Relaxed surfaces of WO3 (P21/c)

Miller indices refer to the conventional cell with roughly a = 7.3 Å, b = 7.5 Å, c = 10.5 Å, beta = 133.1°. A slab's termination, or an adsorbate's site, needn't be the most stable one. Unless it was free, the lattice is the bulk crystal's, which may come from another functional.

A (10-2) slab (72 O and 24 W atoms), relaxed in r2SCAN with the first 40 atoms held:
96
Lattice="7.5537 0 0 0 10.732 0 0 0 30.9227" pbc="T T F"
O 5.736 5.117 12.537
O 5.594 10.483 12.537
W 3.549 0.045 12.664
W 0.228 5.411 12.664
W 4.004 5.04 12.964
W 7.326 10.406 12.964
O 1.959 5.334 13.091
O 1.818 10.7 13.091
O 4.031 1.302 13.973
O 7.298 1.293 13.986
O 4.033 6.659 13.986
O 7.3 6.668 13.973
O 4.045 3.945 14.335
O 7.473 4.003 14.28
O 7.286 9.311 14.335
O 3.857 9.369 14.28
O 1.96 2.406 15.136
O 1.817 7.772 15.136
W 0.193 2.58 15.275
W 3.584 7.946 15.275
W 3.97 2.225 15.648
W 7.361 7.591 15.648
O 5.737 2.399 15.787
O 5.593 7.765 15.787
O 3.697 0.802 16.642
O 0.268 0.861 16.587
O 0.08 6.168 16.642
O 3.509 6.227 16.587
O 3.521 3.512 16.937
O 0.256 8.878 16.937
O 0.254 3.504 16.95
O 3.523 8.87 16.95
O 5.594 4.837 17.832
O 5.736 10.203 17.832
W 3.549 5.131 17.959
W 0.228 10.497 17.959
W 7.326 4.76 18.258
W 4.004 10.126 18.258
O 1.818 5.054 18.385
O 1.959 10.42 18.385
O 1.785 5.284 6.705
O 1.992 10.65 6.705
W 2.01 0.092 8.378
W 1.767 5.458 8.378
O 3.316 1.472 8.659
O 0.461 6.838 8.659
O 0.611 1.423 8.809
O 3.166 6.789 8.809
O 3.289 4.219 8.905
O 0.488 9.585 8.905
O 0.634 4.183 9.002
O 3.142 9.549 9.002
O 5.681 2.716 9.846
O 5.649 8.082 9.846
W 3.62 2.801 9.97
W 0.157 8.167 9.97
W 7.495 2.521 10.212
W 3.836 7.887 10.212
O 1.932 2.642 10.456
O 1.845 8.008 10.456
O 3.695 1.145 11.296
O 7.443 1.183 11.342
O 0.082 6.511 11.296
O 3.888 6.549 11.342
O 0.104 3.845 11.592
O 3.777 3.824 11.58
O 0 9.19 11.58
O 3.673 9.211 11.592
O 0 0.981 19.343
O 3.881 0.96 19.331
O 3.777 6.347 19.343
O 7.45 6.326 19.331
O 3.666 3.623 19.581
O 7.472 3.66 19.627
O 0.111 8.989 19.581
O 3.859 9.026 19.627
O 5.709 2.164 20.466
O 5.622 7.53 20.466
W 3.718 2.284 20.711
W 0.059 7.65 20.711
W 7.397 2.004 20.953
W 3.933 7.37 20.953
O 1.904 2.089 21.077
O 1.872 7.455 21.077
O 4.411 0.622 21.921
O 6.919 5.988 21.921
O 7.066 0.586 22.017
O 4.265 5.952 22.017
O 4.388 3.383 22.113
O 6.942 8.749 22.113
O 7.093 3.334 22.264
O 4.238 8.7 22.264
W 5.786 4.714 22.545
W 5.544 10.08 22.545
O 5.769 4.887 24.218
O 5.562 10.253 24.218

A (001) slab with H2O added as an adsorbate (2 H, 25 O and 8 W atoms), relaxed in r2SCAN with the first 14 atoms held:
35
Lattice="7.3412 0 0 0 7.5537 0 0 0 22.5652" pbc="T T F"
O 5.828 3.901 5.936
O 1.835 7.482 5.92
W 5.659 3.957 7.611
W 1.959 7.385 7.597
O 3.845 0.04 7.793
O 3.768 3.746 7.752
O 2.002 5.567 7.869
O 5.608 5.769 7.923
O 1.94 1.854 7.998
O 5.677 1.935 7.97
O 0.166 3.818 8.111
O 0.106 7.523 8.055
W 5.619 0.169 8.386
W 2.003 3.624 8.385
O 5.445 3.87 9.943
O 2.214 7.495 10.016
O 5.444 0.141 10.099
O 2.181 3.656 10.098
W 5.621 3.936 11.654
W 1.992 7.395 11.731
O 0.139 0.115 11.778
O 0.108 3.667 11.942
O 1.892 5.596 11.958
O 5.759 5.7 12.028
O 2.07 1.812 12.208
O 5.551 1.992 12.169
O 3.859 3.88 12.293
O 3.81 7.443 12.333
W 5.67 0.179 12.392
W 1.966 3.621 12.425
O 6.025 0.061 14.058
O 1.794 3.816 14.102
O 1.59 7.306 14.058
H 0.652 7.458 14.275
H 1.805 6.436 14.42
